Relaxed surfaces of LaNb7O19 (P321)

Miller indices refer to the conventional cell with roughly a = 6.3 Å, c = 20.1 Å. A slab's termination, or an adsorbate's site, needn't be the most stable one. Unless it was free, the lattice is the bulk crystal's, which may come from another functional.

A (10-10) slab (4 La, 28 Nb and 76 O atoms), relaxed in r2SCAN with the first 38 atoms held:
108
Lattice="6.2546 0 0 0 20.1109 0 0 0 25.4687" pbc="T T F"
O 2.368 0 10.605
O 3.893 6.179 10.591
O 3.887 10.055 10.604
O 3.896 13.932 10.593
O 0.574 1.895 11.61
O 5.64 4.208 11.63
O 5.603 12.002 11.732
Nb 0.906 0 11.921
O 4.647 0 11.921
O 1.593 6.179 11.922
Nb 5.372 6.282 11.923
O 1.607 10.055 11.921
Nb 5.373 10.055 11.921
Nb 5.372 13.829 11.919
O 1.593 13.932 11.919
O 5.603 8.108 12.109
O 5.64 15.903 12.212
O 0.574 18.216 12.232
O 2.368 0 13.237
O 3.896 6.179 13.249
O 3.887 10.055 13.237
O 3.893 13.932 13.25
O 0 0.454 13.726
La 0 3.09 13.726
O 0 5.74 13.726
O 0 10.278 13.726
O 0 13.718 13.726
Nb 0 16.921 13.726
Nb 4.238 0 13.845
Nb 2.003 6.282 13.863
Nb 2.004 10.055 13.866
Nb 2.007 13.829 13.866
O 1.726 8.108 13.971
O 1.619 15.903 13.952
O 4.673 18.216 13.976
O 2.123 4.208 14.243
O 2.053 12.002 14.159
O 4.134 1.895 14.288
O 0.562 0.001 6.881
O 5.773 14.054 6.918
O 5.757 5.995 6.995
O 5.825 10.226 6.987
O 3.261 0.398 8.248
O 2.879 10.172 8.241
O 2.978 5.636 8.313
La 3.122 3.131 8.439
Nb 4.91 10.152 8.417
Nb 4.913 13.984 8.382
O 2.814 14.682 8.35
O 1.701 17.968 8.387
Nb 1.344 20.1 8.397
Nb 4.914 6.33 8.453
O 4.699 8.16 8.487
O 4.848 16.153 8.491
O 4.71 12.168 8.657
O 1.024 1.907 8.848
O 5.208 4.101 8.857
Nb 3.048 16.71 8.864
O 2.007 8.071 9.718
O 1.844 12.088 9.778
O 4.045 18.156 9.767
O 4.611 1.889 9.927
O 0.043 10.015 9.927
Nb 2.058 10.027 9.884
O 0.06 14.371 9.897
O 6.222 19.652 9.895
Nb 4.194 0.025 10.016
O 1.687 4.128 9.987
O 0.034 6.303 9.967
Nb 2.046 6.258 9.972
Nb 2.043 13.84 10.045
Nb 0.018 3.191 10.098
La 6.221 17.081 10.122
O 2.205 16.144 10.37
O 0.962 18.179 15.029
O 5.238 8.122 15.13
O 5.271 15.871 15.057
O 4.851 11.946 15.321
O 1.586 1.882 15.361
O 4.719 4.295 15.357
La 3.125 16.996 15.366
Nb 5.284 6.291 15.464
O 3.175 6.646 15.479
O 3.136 9.793 15.518
Nb 5.28 10.052 15.469
O 3.054 14.434 15.53
O 3.148 19.459 15.516
Nb 5.201 13.786 15.563
Nb 1.026 20.098 15.606
Nb 3.114 3.216 15.659
O 5.471 0.063 16.12
O 0.778 6.274 16.122
O 0.725 10.035 16.215
O 0.73 13.715 16.181
O 3.784 2.156 17.148
O 2.43 4.421 17.055
Nb 2.665 6.31 17.219
O 1.728 0.037 17.345
Nb 3.729 0.26 17.251
Nb 2.629 9.872 17.34
Nb 2.472 13.514 17.315
O 4.444 13.669 17.322
O 4.507 6.26 17.404
O 4.452 9.921 17.464
O 2.254 11.647 17.922
O 2.228 8.075 17.983
O 2.093 14.694 18.481
O 4.242 19.505 18.634

A (01-12) slab (6 La, 42 Nb and 114 O atoms), relaxed in r2SCAN with the first 96 atoms held:
162
Lattice="6.2546 0 0 0 22.8431 0 0 0 32.4499" pbc="T T F"
O 3.893 7.378 12.124
O 1.619 5.311 12.441
O 5.603 9.797 12.546
O 2.053 14.197 12.504
O 5.495 0.624 12.615
O 1.007 2.79 12.641
O 3.887 12.046 12.615
O 3.127 16.933 12.589
O 3.701 21.323 12.629
Nb 5.13 16.391 12.725
O 3.127 1.256 12.83
O 0 12.473 12.94
Nb 0 4.521 13.123
Nb 1.111 0.913 13.15
Nb 5.372 8.1 13.248
Nb 2.004 12.344 13.168
O 0.768 16.773 13.217
O 1.593 8.009 13.296
O 4.673 3.262 13.517
O 4.853 14.732 13.497
O 2.513 19.276 13.708
O 5.64 6.136 13.973
O 1.726 10.68 14.184
O 1.546 22.15 14.164
Nb 2.244 17.311 14.433
O 4.72 17.403 14.385
Nb 4.238 1.656 14.531
O 3.896 8.638 14.464
Nb 5.132 13.068 14.513
Nb 3.127 20.891 14.559
O 3.127 12.939 14.741
O 0 1.313 14.851
Nb 2.003 9.021 14.956
O 4.134 22.621 15.04
O 2.368 1.945 15.067
O 0.574 4.089 15.052
O 0 8.478 15.092
O 0.76 13.366 15.066
O 2.476 15.615 15.136
O 5.18 11.215 15.177
O 4.746 20.101 15.24
O 0.766 18.034 15.557
O 3.127 18.071 16.078
Nb 5.134 18.235 16.148
La 0 21.835 16.101
Nb 0.906 2.569 16.225
O 4.647 2.569 16.225
Nb 2.246 13.99 16.225
O 4.734 13.99 16.225
O 2.123 20.606 16.177
La 0 6.146 16.349
O 2.123 7.375 16.273
Nb 5.134 9.746 16.302
O 3.127 9.909 16.372
O 0.766 9.947 16.893
O 4.746 7.879 17.21
O 2.476 12.366 17.314
O 5.18 16.766 17.272
O 0.574 1.048 17.398
O 2.368 3.193 17.383
O 4.134 5.359 17.41
O 0.76 14.615 17.384
O 0 19.502 17.357
Nb 2.003 18.96 17.494
O 0 3.825 17.599
O 3.127 15.042 17.709
Nb 4.238 3.481 17.919
Nb 3.127 7.09 17.891
Nb 5.132 14.913 17.937
Nb 2.244 10.669 18.016
O 3.896 19.342 17.986
O 4.72 10.578 18.065
O 1.546 5.831 18.286
O 1.726 17.301 18.266
O 5.64 21.845 18.477
O 2.513 8.705 18.742
O 4.673 1.876 18.933
O 4.853 13.248 18.953
O 0.768 11.207 19.233
Nb 5.372 19.88 19.202
O 1.593 19.971 19.154
Nb 0 0.617 19.327
Nb 1.111 4.225 19.3
Nb 2.004 15.637 19.282
O 0 15.507 19.509
O 3.127 3.881 19.62
Nb 5.13 11.589 19.725
O 1.007 2.347 19.809
O 5.495 4.514 19.835
O 3.701 6.658 19.821
O 3.887 15.935 19.835
O 3.127 11.047 19.861
O 2.053 13.783 19.946
O 5.603 18.184 19.904
O 1.619 22.67 20.009
O 3.893 20.602 20.326
O 0.444 14.334 8.019
O 3.793 14.413 8.168
Nb 2.09 13.548 8.444
O 0.984 22.677 8.4
O 2.143 11.68 8.451
O 5.614 16.803 8.731
Nb 5.251 14.777 9.386
O 0.541 19.689 9.569
O 0.077 10.507 9.845
Nb 0.965 21.784 9.847
Nb 0.205 17.901 9.936
Nb 1.993 10.358 9.976
O 2.033 14.087 10.113
O 2.897 21.266 10.12
O 2.179 8.516 10.187
O 3.821 1.542 10.319
O 5.431 13.188 10.256
O 1.995 17.458 10.313
O 3.845 10.787 10.418
O 5.404 21.913 10.489
O 3.998 15.547 10.821
O 0.168 15.754 10.965
Nb 3.933 -0.001 11.277
O 1.568 0.106 11.373
Nb 5.392 11.334 11.366
O 5.301 18.105 11.439
La 3.299 19.442 11.388
O 0.128 7.422 11.534
Nb 2.109 15.667 11.452
O 5.258 4.665 11.579
O 1.57 11.307 11.562
La 3.296 3.387 11.655
Nb 1.957 7.161 11.708
Nb 1.957 20.82 20.742
La 3.296 1.75 20.795
O 5.258 0.473 20.871
O 1.57 16.674 20.888
O 0.128 20.559 20.916
O 5.301 9.876 21.011
Nb 2.109 12.314 20.998
O 1.568 5.032 21.077
La 3.299 8.538 21.062
Nb 5.392 16.647 21.084
Nb 3.933 5.138 21.173
O 0.168 12.226 21.485
O 3.998 12.434 21.629
O 5.404 6.068 21.961
O 3.845 17.194 22.032
O 3.821 3.596 22.131
O 1.995 10.523 22.137
O 5.431 14.793 22.194
O 2.897 6.715 22.33
O 2.033 13.894 22.337
O 2.179 19.464 22.263
Nb 0.205 10.079 22.514
Nb 1.993 17.622 22.474
Nb 0.965 6.197 22.603
O 0.077 17.474 22.605
O 0.541 8.291 22.881
Nb 5.251 13.204 23.064
O 5.614 11.178 23.719
Nb 2.09 14.433 24.006
O 2.143 16.301 23.999
O 0.984 5.304 24.05
O 3.793 13.568 24.282
O 0.444 13.647 24.431
